Relaxed structures from a DFT study of these cases:
- a 2-atom Cu cluster on bare bixbyite In2O3(111)
- a single Cu adatom on bare bixbyite In2O3(111)
- a 3-atom Cu cluster on bare bixbyite In2O3(111)
- a 4-atom Cu cluster on bare bixbyite In2O3(111)
- a 5-atom Cu cluster on bare bixbyite In2O3(111)
- a 6-atom Cu cluster on bare bixbyite In2O3(111)

They can include metastable forms and reference structures, such as a clean host or a free molecule. Learned potentials proposed many of the starting structures, and made any amorphous part.

A slab (Cu6In48O72), relaxed in r2SCAN+rVV10 with the first 40 atoms held:
126
Lattice="14.3236 0 0 -7.1618 12.4046 0 0 0 26.4" pbc="T T F"
O -0.072 6.263 2
O 1.769 9.211 2
O -1.705 9.331 2
O 3.417 6.01 2.369
O -3.668 6.436 2.369
O 0.243 12.359 2.369
O 10.505 0.03 2.508
O 8.788 2.981 2.468
O 1.933 3.287 2.508
O 5.347 3.3 2.468
O 7.343 6.12 2.468
O 9.04 9.083 2.508
In -0.002 8.268 2.784
In 6.966 1.944 2.857
In 9.152 5.06 2.857
In 5.36 5.396 2.857
In -1.804 5.543 2.966
In 3.259 8.071 2.966
In -1.462 11.191 2.966
In 10.611 2.016 3.105
In 3.6 2.203 3.105
In 1.517 5.307 3.093
In 7.267 8.181 3.105
In -3.327 8.433 3.093
In 1.802 11.065 3.093
In 0.326 2.225 3.333
In -5.4 11.005 3.333
In 5.067 11.574 3.333
O 1.904 0.682 3.372
O 12.776 1.308 3.372
O 6.798 10.41 3.372
O 5.116 0.781 3.595
O 11.084 4.04 3.595
O 5.277 7.579 3.595
O -0.347 4.232 3.854
O 3.665 9.989 3.854
O -3.326 10.585 3.854
O 1.596 7.308 4.069
O -1.633 7.364 4.069
O 0.03 10.133 4.069
O 7.231 2.193 4.949
O 5.486 5.045 4.946
O 8.803 5.158 4.962
O 10.529 1.815 5.236
O 3.474 2.371 5.23
O 7.49 8.191 5.243
O 1.933 4.873 5.352
O -3.923 8.285 5.374
O 1.977 11.656 5.351
O 0.308 1.997 5.473
O -5.601 11.148 5.473
O 5.282 11.68 5.474
In 5.349 1.276 5.749
In 12.588 1.359 5.826
In 10.524 3.984 5.751
In 5.618 7.124 5.761
In 6.85 10.215 5.822
In 2.034 0.833 5.86
In 7.174 4.122 5.971
In 0 4.152 5.982
In -3.586 10.33 5.978
In 3.568 10.341 5.976
In 3.817 4.276 6.126
In 1.741 6.927 6.098
In -2.056 7.429 6.127
In 0.298 10.459 6.117
In 8.718 1.14 6.186
In 8.967 6.968 6.208
O -0.337 6.257 6.507
O 1.884 9.033 6.471
O -1.583 9.532 6.481
O -1.942 3.401 6.594
O 5.182 9.034 6.588
O -3.273 12.381 6.6
O 6.824 0.071 6.706
O 10.831 5.858 6.736
O 3.852 6.439 6.7
O 5.553 3.092 6.975
O 8.874 3.211 6.99
O 7.084 6.044 7.029
O 1.6 0.955 7.928
O 12.758 0.967 7.892
O 7.142 10.529 7.876
O 0.301 4.02 8.117
O -3.852 10.076 8.099
O 3.49 10.676 8.105
O 3.298 4.153 8.216
O 9.055 0.68 8.34
O 1.63 6.982 8.288
O 9.187 7.477 8.366
O -1.955 7.555 8.518
O 0.329 10.292 8.517
In 2.047 9.121 8.642
In -1.776 9.644 8.625
In -0.26 6.114 8.671
In 7.053 0.062 8.837
In -1.55 2.971 8.808
In 3.584 6.185 8.79
In 5.362 9.614 8.836
In 10.71 6.067 8.856
In -3.843 12.229 8.863
In 11.067 0.19 8.979
In 1.848 2.793 9.005
In 8.619 9.464 8.994
In 8.961 2.856 9.088
In 5.188 3.128 9.064
In 7.358 6.303 9.122
In 7.168 12.375 9.155
O -1.893 11.573 9.441
O 6.996 2.106 9.494
O 8.976 4.951 9.499
O 3.82 8.269 9.488
O 3.673 1.805 9.595
O 10.911 2.251 9.574
O -1.976 4.964 9.591
O 6.897 8.294 9.588
O 5.567 5.178 9.679
O 5.398 11.459 9.943
O -5.466 11.331 9.955
O 0.004 1.968 10.058
Cu 0.573 7.359 11.013
Cu -0.609 5.257 11.054
Cu 4.154 5.298 11.094
Cu 2.962 7.386 11.066
Cu 0.634 3.271 11.271
Cu 1.777 5.342 11.448

A slab (Cu6In48O72), relaxed in r2SCAN+rVV10 with the first 40 atoms held:
126
Lattice="14.3236 0 0 -7.1618 12.4046 0 0 0 26.4" pbc="T T F"
O -0.072 6.263 2
O 1.769 9.211 2
O -1.705 9.331 2
O 3.417 6.01 2.369
O -3.668 6.436 2.369
O 0.243 12.359 2.369
O 10.505 0.03 2.508
O 8.788 2.981 2.468
O 1.933 3.287 2.508
O 5.347 3.3 2.468
O 7.343 6.12 2.468
O 9.04 9.083 2.508
In -0.002 8.268 2.784
In 6.966 1.944 2.857
In 9.152 5.06 2.857
In 5.36 5.396 2.857
In -1.804 5.543 2.966
In 3.259 8.071 2.966
In -1.462 11.191 2.966
In 10.611 2.016 3.105
In 3.6 2.203 3.105
In 1.517 5.307 3.093
In 7.267 8.181 3.105
In -3.327 8.433 3.093
In 1.802 11.065 3.093
In 0.326 2.225 3.333
In -5.4 11.005 3.333
In 5.067 11.574 3.333
O 1.904 0.682 3.372
O 12.776 1.308 3.372
O 6.798 10.41 3.372
O 5.116 0.781 3.595
O 11.084 4.04 3.595
O 5.277 7.579 3.595
O -0.347 4.232 3.854
O 3.665 9.989 3.854
O -3.326 10.585 3.854
O 1.596 7.308 4.069
O -1.633 7.364 4.069
O 0.03 10.133 4.069
O 7.222 2.199 4.954
O 5.463 5.051 4.959
O 8.803 5.162 4.964
O 10.517 1.819 5.233
O 3.476 2.376 5.232
O 7.494 8.189 5.239
O 1.97 11.66 5.346
O 1.927 4.881 5.367
O -3.916 8.287 5.38
O 0.312 1.996 5.475
O -5.595 11.155 5.476
O 5.293 11.683 5.459
In 10.513 3.99 5.75
In 5.349 1.283 5.753
In 12.58 1.363 5.802
In 5.602 7.125 5.767
In 6.853 10.21 5.809
In 2.041 0.84 5.857
In 7.164 4.131 5.976
In -0.006 4.155 5.971
In -3.584 10.332 5.976
In 3.579 10.354 5.954
In 1.74 6.93 6.125
In -2.052 7.427 6.128
In 0.301 10.459 6.112
In 8.712 1.143 6.189
In 3.802 4.278 6.158
In 8.97 6.972 6.213
O -0.319 6.271 6.532
O 1.885 9.027 6.453
O -1.576 9.525 6.486
O -1.949 3.41 6.571
O 5.183 9.039 6.565
O -3.268 12.383 6.611
O 6.817 0.062 6.708
O 10.846 5.862 6.747
O 3.818 6.444 6.738
O 5.549 3.092 6.994
O 8.865 3.217 6.99
O 7.084 6.057 7.024
O 1.648 0.978 7.942
O 12.729 0.963 7.852
O 7.148 10.525 7.861
O 3.502 10.737 8.049
O 0.274 4.007 8.095
O -3.847 10.073 8.099
O 3.291 4.131 8.239
O 9.031 0.69 8.344
O 9.203 7.475 8.367
O 1.563 7.064 8.463
O -1.944 7.558 8.572
In 2.114 9.177 8.595
In -1.768 9.646 8.62
O 0.346 10.281 8.559
In -0.316 6.081 8.693
In 7.044 0.071 8.839
In -1.603 2.971 8.777
In 5.363 9.609 8.837
In 10.718 6.054 8.879
In 3.687 6.253 8.86
In -3.847 12.211 8.863
In 11.058 0.203 8.972
In 1.778 2.824 8.985
In 8.624 9.463 8.994
In 8.937 2.864 9.091
In 5.196 3.197 9.087
In 7.369 6.323 9.123
In 7.147 12.356 9.108
O 3.825 8.301 9.403
O -1.897 11.573 9.439
O 6.973 2.12 9.502
O 8.977 4.954 9.504
O 10.883 2.253 9.57
O -1.956 4.945 9.613
O 5.561 5.258 9.647
O 6.921 8.314 9.593
O 3.726 1.773 9.722
O -5.476 11.342 9.944
O 5.387 11.459 9.924
O -0.109 1.915 9.971
Cu 1.651 6.368 10.522
Cu -0.35 5.025 11.069
Cu 4.016 5.115 11.132
Cu 3.128 2.799 11.266
Cu 0.659 2.773 11.438
Cu 1.869 4.64 11.96

A slab (Cu6In48O72, net moment 0.5 μB), relaxed in r2SCAN+rVV10 with the first 40 atoms held:
126
Lattice="14.3236 0 0 -7.1618 12.4046 0 0 0 26.4" pbc="T T F"
O -0.072 6.263 2
O 1.769 9.211 2
O -1.705 9.331 2
O 3.417 6.01 2.369
O -3.668 6.436 2.369
O 0.243 12.359 2.369
O 10.505 0.03 2.508
O 8.788 2.981 2.468
O 1.933 3.287 2.508
O 5.347 3.3 2.468
O 7.343 6.12 2.468
O 9.04 9.083 2.508
In -0.002 8.268 2.784
In 6.966 1.944 2.857
In 9.152 5.06 2.857
In 5.36 5.396 2.857
In -1.804 5.543 2.966
In 3.259 8.071 2.966
In -1.462 11.191 2.966
In 10.611 2.016 3.105
In 3.6 2.203 3.105
In 1.517 5.307 3.093
In 7.267 8.181 3.105
In -3.327 8.433 3.093
In 1.802 11.065 3.093
In 0.326 2.225 3.333
In -5.4 11.005 3.333
In 5.067 11.574 3.333
O 1.904 0.682 3.372
O 12.776 1.308 3.372
O 6.798 10.41 3.372
O 5.116 0.781 3.595
O 11.084 4.04 3.595
O 5.277 7.579 3.595
O -0.347 4.232 3.854
O 3.665 9.989 3.854
O -3.326 10.585 3.854
O 1.596 7.308 4.069
O -1.633 7.364 4.069
O 0.03 10.133 4.069
O 7.225 2.189 4.966
O 5.446 5.045 4.956
O 8.798 5.136 4.958
O 10.516 1.817 5.247
O 3.471 2.376 5.238
O 7.475 8.206 5.233
O 1.944 4.862 5.356
O -3.902 8.288 5.366
O 1.971 11.647 5.384
O 0.304 1.984 5.472
O -5.591 11.134 5.481
O 5.292 11.674 5.482
In 5.586 7.13 5.748
In 2.045 0.825 5.818
In 5.357 1.293 5.752
In 12.578 1.363 5.829
In 10.526 3.979 5.769
In 6.861 10.218 5.852
In 0.008 4.129 5.961
In 7.146 4.125 5.971
In -3.556 10.335 5.965
In 3.578 10.339 5.979
In 1.753 6.915 6.106
In 8.956 6.962 6.13
In -2.03 7.433 6.112
In 0.294 10.461 6.127
In 8.713 1.142 6.21
In 3.79 4.277 6.189
O -0.277 6.255 6.454
O 1.877 9.004 6.497
O -1.573 9.554 6.525
O -1.934 3.406 6.609
O 5.197 9.04 6.618
O -3.241 12.388 6.593
O 10.82 5.858 6.747
O 3.802 6.459 6.717
O 6.82 0.074 6.758
O 5.509 3.113 6.995
O 8.854 3.226 7.015
O 7.057 6.052 6.985
O 1.622 0.887 7.88
O 12.72 0.959 7.885
O 7.167 10.498 7.944
O 0.338 4.021 8.085
O -3.825 10.157 8.087
O 3.494 10.701 8.107
O 9.078 7.492 8.218
O 3.224 4.223 8.347
O 9.047 0.693 8.38
O -1.879 7.501 8.369
In -0.269 6.029 8.593
O 1.573 6.974 8.585
In 2.085 9.119 8.633
O 0.34 10.28 8.596
In -1.76 9.57 8.69
In 10.716 6.222 8.829
In 3.687 6.258 8.847
In -3.793 12.29 8.799
In 7.057 0.066 8.885
In -1.514 2.974 8.865
In 8.704 9.461 8.943
In 5.339 9.63 8.88
In 11.057 0.212 8.998
In 1.8 2.727 8.984
In 8.941 2.843 9.104
In 5.166 3.211 9.092
In 7.286 6.307 9.068
In 14.298 0.032 9.151
O 3.823 8.253 9.447
O 6.959 2.131 9.506
O 5.49 5.288 9.509
O 3.664 1.837 9.584
O 10.909 2.289 9.588
O 8.88 4.939 9.594
O -1.823 5.011 9.609
O -1.888 11.595 9.639
O 6.874 8.298 9.76
O 0.069 2.017 9.956
O -5.448 11.489 10.02
O 5.397 11.479 9.964
Cu -2.497 10.242 11.026
Cu -2.491 6.13 11.105
Cu 9.472 6.109 11.119
Cu 8.208 8.177 11.194
Cu -4.828 10.248 11.31
Cu -3.696 8.181 11.467

A slab (Cu6In48O72), relaxed in r2SCAN+rVV10 with the first 40 atoms held:
126
Lattice="14.3236 0 0 -7.1618 12.4046 0 0 0 26.4" pbc="T T F"
O -0.072 6.263 2
O 1.769 9.211 2
O -1.705 9.331 2
O 3.417 6.01 2.369
O -3.668 6.436 2.369
O 0.243 12.359 2.369
O 10.505 0.03 2.508
O 8.788 2.981 2.468
O 1.933 3.287 2.508
O 5.347 3.3 2.468
O 7.343 6.12 2.468
O 9.04 9.083 2.508
In -0.002 8.268 2.784
In 6.966 1.944 2.857
In 9.152 5.06 2.857
In 5.36 5.396 2.857
In -1.804 5.543 2.966
In 3.259 8.071 2.966
In -1.462 11.191 2.966
In 10.611 2.016 3.105
In 3.6 2.203 3.105
In 1.517 5.307 3.093
In 7.267 8.181 3.105
In -3.327 8.433 3.093
In 1.802 11.065 3.093
In 0.326 2.225 3.333
In -5.4 11.005 3.333
In 5.067 11.574 3.333
O 1.904 0.682 3.372
O 12.776 1.308 3.372
O 6.798 10.41 3.372
O 5.116 0.781 3.595
O 11.084 4.04 3.595
O 5.277 7.579 3.595
O -0.347 4.232 3.854
O 3.665 9.989 3.854
O -3.326 10.585 3.854
O 1.596 7.308 4.069
O -1.633 7.364 4.069
O 0.03 10.133 4.069
O 7.223 2.196 4.966
O 5.452 5.046 4.962
O 8.803 5.156 4.964
O 10.52 1.82 5.246
O 3.47 2.38 5.243
O 7.488 8.202 5.241
O 1.934 4.868 5.377
O -3.913 8.296 5.383
O 1.979 11.641 5.391
O 0.301 1.984 5.488
O -5.597 11.141 5.484
O 5.282 11.676 5.491
In 10.522 3.997 5.746
In 5.601 7.112 5.748
In 2.05 0.827 5.797
In 5.358 1.288 5.753
In 12.571 1.359 5.797
In 6.849 10.207 5.791
In 0.007 4.145 5.963
In 7.157 4.134 5.974
In -3.578 10.331 5.971
In 3.569 10.323 5.969
In 1.746 6.915 6.116
In -2.046 7.434 6.116
In 0.296 10.457 6.118
In 8.711 1.149 6.19
In 3.802 4.283 6.184
In 8.971 6.967 6.184
O -0.305 6.275 6.514
O 1.872 8.998 6.516
O -1.579 9.53 6.515
O -1.931 3.393 6.59
O 5.189 9.025 6.59
O -3.262 12.384 6.596
O 6.827 0.063 6.742
O 10.862 5.874 6.729
O 3.802 6.462 6.729
O 5.517 3.106 7.002
O 8.869 3.229 7.007
O 7.091 6.068 7.001
O 1.611 0.906 7.892
O 12.681 0.977 7.923
O 7.117 10.541 7.885
O 0.34 4 8.11
O -3.869 10.126 8.117
O 3.535 10.662 8.116
O 3.252 4.221 8.34
O 9.194 7.474 8.334
O 9.053 0.736 8.371
In -0.321 6.063 8.649
O 1.558 6.947 8.617
O -1.921 7.578 8.62
In -1.764 9.654 8.65
O 0.361 10.273 8.621
In 2.074 9.087 8.654
In -1.539 3.026 8.762
In 5.35 9.511 8.804
In -3.778 12.264 8.807
In 7.058 0.068 8.876
In 10.723 6.07 8.86
In 3.703 6.247 8.861
In 8.627 9.432 8.942
In 10.996 0.16 8.967
In 1.842 2.756 8.959
In 7.147 12.402 8.968
In 8.874 2.91 9.102
In 5.172 3.211 9.101
In 7.345 6.306 9.102
O 6.946 2.123 9.53
O -1.922 4.975 9.473
O 8.978 4.984 9.533
O 5.52 5.288 9.518
O 3.808 8.235 9.483
O -1.893 11.574 9.48
O 3.643 1.827 9.606
O 6.93 8.321 9.604
O 10.886 2.312 9.659
O 0.068 2.032 10.003
O -5.455 11.335 9.972
O 5.396 11.413 9.992
Cu 11.497 1.773 11.346
Cu -6.191 11.821 11.608
Cu -0.332 1.554 11.784
Cu 5.598 11.994 11.779
Cu 12.266 1.231 13.433
Cu 14.308 0.007 13.585

A slab (Cu6In48O72, net moment 0.5 μB), relaxed in PBEsol with the first 40 atoms held:
126
Lattice="14.3236 0 0 -7.1618 12.4046 0 0 0 26.4" pbc="T T F"
O -0.072 6.263 2
O 1.769 9.211 2
O -1.705 9.331 2
O 3.417 6.01 2.369
O -3.668 6.436 2.369
O 0.243 12.359 2.369
O 10.505 0.03 2.508
O 8.788 2.981 2.468
O 1.933 3.287 2.508
O 5.347 3.3 2.468
O 7.343 6.12 2.468
O 9.04 9.083 2.508
In -0.002 8.268 2.784
In 6.966 1.944 2.857
In 9.152 5.06 2.857
In 5.36 5.396 2.857
In -1.804 5.543 2.966
In 3.259 8.071 2.966
In -1.462 11.191 2.966
In 10.611 2.016 3.105
In 3.6 2.203 3.105
In 1.517 5.307 3.093
In 7.267 8.181 3.105
In -3.327 8.433 3.093
In 1.802 11.065 3.093
In 0.326 2.225 3.333
In -5.4 11.005 3.333
In 5.067 11.574 3.333
O 1.904 0.682 3.372
O 12.776 1.308 3.372
O 6.798 10.41 3.372
O 5.116 0.781 3.595
O 11.084 4.04 3.595
O 5.277 7.579 3.595
O -0.347 4.232 3.854
O 3.665 9.989 3.854
O -3.326 10.585 3.854
O 1.596 7.308 4.069
O -1.633 7.364 4.069
O 0.03 10.133 4.069
O 7.223 2.186 4.978
O 5.446 5.05 4.967
O 8.802 5.135 4.969
O 3.475 2.373 5.245
O 7.472 8.203 5.24
O 10.514 1.821 5.254
O 1.942 4.864 5.371
O -3.899 8.289 5.382
O 1.97 11.646 5.398
O 0.303 1.985 5.48
O -5.59 11.135 5.49
O 5.293 11.673 5.489
In 2.044 0.827 5.837
In 5.357 1.294 5.762
In 12.576 1.363 5.846
In 10.524 3.979 5.777
In 5.586 7.127 5.758
In 6.862 10.217 5.867
In 0.006 4.129 5.974
In 7.146 4.125 5.984
In -3.557 10.338 5.975
In 3.579 10.339 5.992
In 1.757 6.917 6.115
In -2.029 7.431 6.122
In 0.293 10.464 6.135
In 8.713 1.144 6.232
In 3.79 4.277 6.211
In 8.955 6.961 6.151
O -0.275 6.258 6.478
O 1.874 9.006 6.519
O -1.574 9.552 6.542
O -1.935 3.407 6.626
O 5.197 9.04 6.634
O -3.241 12.388 6.614
O 3.802 6.455 6.742
O 6.822 0.075 6.787
O 10.82 5.861 6.77
O 5.506 3.114 7.015
O 8.853 3.225 7.037
O 7.062 6.052 7.008
O 1.623 0.883 7.912
O 12.72 0.964 7.913
O 7.162 10.494 7.973
O 0.33 4.016 8.112
O -3.82 10.162 8.112
O 3.499 10.699 8.133
O 9.076 7.488 8.252
O 9.047 0.698 8.414
O 3.229 4.219 8.382
O -1.877 7.501 8.403
In -0.261 6.03 8.62
O 1.579 6.976 8.623
O 0.336 10.279 8.633
In 2.085 9.118 8.658
In -1.756 9.573 8.705
In -3.792 12.29 8.834
In 7.056 0.066 8.918
In -1.514 2.974 8.9
In 10.719 6.222 8.854
In 3.693 6.261 8.877
In 5.335 9.633 8.912
In 11.058 0.214 9.03
In 1.8 2.724 9.02
In 8.704 9.462 8.971
In 8.943 2.84 9.133
In 5.166 3.209 9.119
In 7.289 6.305 9.101
In 14.295 0.033 9.188
O 6.959 2.13 9.549
O 3.822 8.257 9.495
O 3.662 1.834 9.634
O 10.913 2.284 9.642
O 8.89 4.94 9.649
O 5.493 5.287 9.552
O -1.81 5.02 9.668
O -1.888 11.582 9.702
O 6.879 8.299 9.818
O 0.071 2.016 10.002
O 5.394 11.481 10.009
O -5.452 11.482 10.066
Cu -2.507 10.245 11.049
Cu -2.496 6.125 11.135
Cu 9.472 6.111 11.15
Cu 8.213 8.172 11.222
Cu -4.829 10.244 11.343
Cu -3.694 8.178 11.504

A slab (Cu6In48O72, net moment 0.5 μB), relaxed in rev-vdW-DF2 with the first 40 atoms held:
126
Lattice="14.3236 0 0 -7.1618 12.4046 0 0 0 26.4" pbc="T T F"
O -0.072 6.263 2
O 1.769 9.211 2
O -1.705 9.331 2
O 3.417 6.01 2.369
O -3.668 6.436 2.369
O 0.243 12.359 2.369
O 10.505 0.03 2.508
O 8.788 2.981 2.468
O 1.933 3.287 2.508
O 5.347 3.3 2.468
O 7.343 6.12 2.468
O 9.04 9.083 2.508
In -0.002 8.268 2.784
In 6.966 1.944 2.857
In 9.152 5.06 2.857
In 5.36 5.396 2.857
In -1.804 5.543 2.966
In 3.259 8.071 2.966
In -1.462 11.191 2.966
In 10.611 2.016 3.105
In 3.6 2.203 3.105
In 1.517 5.307 3.093
In 7.267 8.181 3.105
In -3.327 8.433 3.093
In 1.802 11.065 3.093
In 0.326 2.225 3.333
In -5.4 11.005 3.333
In 5.067 11.574 3.333
O 1.904 0.682 3.372
O 12.776 1.308 3.372
O 6.798 10.41 3.372
O 5.116 0.781 3.595
O 11.084 4.04 3.595
O 5.277 7.579 3.595
O -0.347 4.232 3.854
O 3.665 9.989 3.854
O -3.326 10.585 3.854
O 1.596 7.308 4.069
O -1.633 7.364 4.069
O 0.03 10.133 4.069
O 7.228 2.186 4.998
O 5.439 5.043 4.987
O 8.802 5.144 4.991
O 10.515 1.821 5.273
O 3.477 2.373 5.265
O 7.474 8.202 5.262
O 1.943 4.863 5.394
O -3.9 8.29 5.41
O 1.974 11.646 5.42
O 0.296 1.982 5.505
O -5.588 11.14 5.517
O 5.3 11.668 5.515
In 5.363 1.286 5.79
In 10.526 3.988 5.805
In 5.577 7.125 5.784
In 2.038 0.837 5.892
In 12.571 1.352 5.906
In 6.873 10.216 5.928
In 0.001 4.129 6.002
In 7.146 4.125 6.025
In -3.557 10.34 6.008
In 3.583 10.335 6.024
In 1.761 6.927 6.129
In -2.026 7.424 6.147
In 0.287 10.463 6.149
In 8.953 6.969 6.206
In 8.722 1.144 6.275
In 3.787 4.269 6.258
O -0.269 6.266 6.526
O 1.867 9.008 6.577
O -1.57 9.546 6.589
O -1.94 3.408 6.673
O 5.197 9.032 6.682
O -3.239 12.389 6.663
O 6.824 0.069 6.843
O 10.823 5.865 6.833
O 3.797 6.458 6.804
O 5.513 3.103 7.079
O 8.858 3.232 7.095
O 7.052 6.055 7.065
O 1.621 0.898 7.98
O 12.713 0.957 7.987
O 7.173 10.494 8.047
O 0.325 4.01 8.159
O -3.821 10.16 8.173
O 3.514 10.698 8.185
O 9.082 7.494 8.33
O 3.227 4.213 8.435
O 9.058 0.704 8.463
O -1.882 7.501 8.475
In -0.257 6.03 8.693
O 1.577 6.982 8.722
In 2.084 9.127 8.744
O 0.331 10.277 8.734
In -1.758 9.573 8.783
In 10.721 6.217 8.944
In -3.788 12.298 8.903
In 7.069 0.06 8.997
In -1.52 2.974 8.978
In 3.679 6.258 8.961
In 5.343 9.627 8.993
In 11.05 0.204 9.131
In 1.796 2.74 9.119
In 8.716 9.462 9.08
In 8.948 2.85 9.208
In 5.171 3.202 9.203
In 7.277 6.304 9.167
In 14.297 0.036 9.282
O 6.969 2.127 9.643
O 5.487 5.284 9.649
O 3.826 8.261 9.594
O 3.659 1.836 9.748
O -1.815 5.016 9.743
O 8.887 4.952 9.723
O 10.911 2.285 9.755
O -1.895 11.589 9.776
O 6.885 8.293 9.913
O 0.064 2.025 10.112
O 5.396 11.472 10.12
O -5.439 11.488 10.158
Cu -2.468 10.247 11.184
Cu -2.479 6.089 11.279
Cu 9.468 6.087 11.295
Cu 8.198 8.181 11.379
Cu -4.819 10.268 11.495
Cu -3.677 8.174 11.664

A slab (Cu6In48O72), relaxed in PBEsol with the first 40 atoms held:
126
Lattice="14.3236 0 0 -7.1618 12.4046 0 0 0 26.4" pbc="T T F"
O -0.072 6.263 2
O 1.769 9.211 2
O -1.705 9.331 2
O 3.417 6.01 2.369
O -3.668 6.436 2.369
O 0.243 12.359 2.369
O 10.505 0.03 2.508
O 8.788 2.981 2.468
O 1.933 3.287 2.508
O 5.347 3.3 2.468
O 7.343 6.12 2.468
O 9.04 9.083 2.508
In -0.002 8.268 2.784
In 6.966 1.944 2.857
In 9.152 5.06 2.857
In 5.36 5.396 2.857
In -1.804 5.543 2.966
In 3.259 8.071 2.966
In -1.462 11.191 2.966
In 10.611 2.016 3.105
In 3.6 2.203 3.105
In 1.517 5.307 3.093
In 7.267 8.181 3.105
In -3.327 8.433 3.093
In 1.802 11.065 3.093
In 0.326 2.225 3.333
In -5.4 11.005 3.333
In 5.067 11.574 3.333
O 1.904 0.682 3.372
O 12.776 1.308 3.372
O 6.798 10.41 3.372
O 5.116 0.781 3.595
O 11.084 4.04 3.595
O 5.277 7.579 3.595
O -0.347 4.232 3.854
O 3.665 9.989 3.854
O -3.326 10.585 3.854
O 1.596 7.308 4.069
O -1.633 7.364 4.069
O 0.03 10.133 4.069
O 7.221 2.192 4.977
O 5.45 5.049 4.973
O 8.807 5.155 4.975
O 7.484 8.201 5.248
O 10.521 1.824 5.253
O 3.472 2.378 5.25
O 1.932 4.869 5.392
O -3.911 8.297 5.397
O 1.979 11.639 5.407
O 0.299 1.984 5.495
O -5.596 11.143 5.492
O 5.282 11.674 5.498
In 2.048 0.829 5.815
In 5.357 1.29 5.761
In 12.57 1.357 5.816
In 10.522 3.996 5.755
In 5.601 7.112 5.756
In 6.851 10.208 5.81
In 0.006 4.142 5.977
In 7.157 4.133 5.986
In -3.579 10.333 5.984
In 3.571 10.322 5.982
In 1.748 6.915 6.124
In -2.047 7.432 6.124
In 0.294 10.458 6.127
In 8.711 1.15 6.212
In 3.802 4.282 6.205
In 8.97 6.967 6.205
O -0.303 6.274 6.532
O 1.87 8.999 6.534
O -1.579 9.528 6.535
O -1.931 3.39 6.612
O 5.19 9.025 6.608
O -3.264 12.385 6.615
O 6.829 0.064 6.765
O 10.86 5.875 6.751
O 3.801 6.461 6.752
O 5.514 3.109 7.02
O 8.868 3.224 7.027
O 7.094 6.069 7.019
O 1.611 0.903 7.926
O 7.11 10.542 7.919
O 12.681 0.98 7.958
O 0.339 3.996 8.139
O -3.871 10.131 8.144
O 3.541 10.658 8.143
O 9.05 0.742 8.41
O 3.259 4.222 8.376
O 9.189 7.468 8.368
O 1.558 6.948 8.65
In -0.322 6.065 8.67
O -1.921 7.576 8.653
In 2.071 9.085 8.675
In -1.763 9.652 8.674
O 0.36 10.273 8.656
In -1.54 3.03 8.797
In 5.347 9.502 8.834
In -3.772 12.266 8.838
In 7.049 0.069 8.902
In 10.724 6.064 8.886
In 3.707 6.252 8.888
In 10.996 0.161 9.003
In 1.846 2.754 8.994
In 8.623 9.431 8.975
In 7.147 12.402 9.016
In 8.864 2.913 9.13
In 5.173 3.214 9.127
In 7.344 6.304 9.128
O -1.917 4.981 9.52
O 3.797 8.236 9.535
O -1.892 11.565 9.531
O 6.941 2.12 9.578
O 8.979 4.984 9.578
O 5.518 5.292 9.565
O 6.928 8.32 9.65
O 3.644 1.827 9.654
O 10.881 2.313 9.714
O -5.446 11.325 10.019
O 5.381 11.408 10.044
O 0.073 2.044 10.054
Cu 11.514 1.761 11.375
Cu -6.194 11.819 11.634
Cu -0.323 1.551 11.821
Cu 5.604 11.991 11.816
Cu 12.274 1.229 13.469
Cu 14.316 0.001 13.618
